Relaxed crystal structures

Ba2FeCl6 (Fm-3m), relaxed in PBE:
{"group": "Fm-3m", "cell": {"a": 9.763}, "sites": [["Ba", "8c", 0.25, 0.25, 0.25], ["Fe", "4a", 0, 0, 0], ["Cl", "24e", 0.249, 0, 0]]}
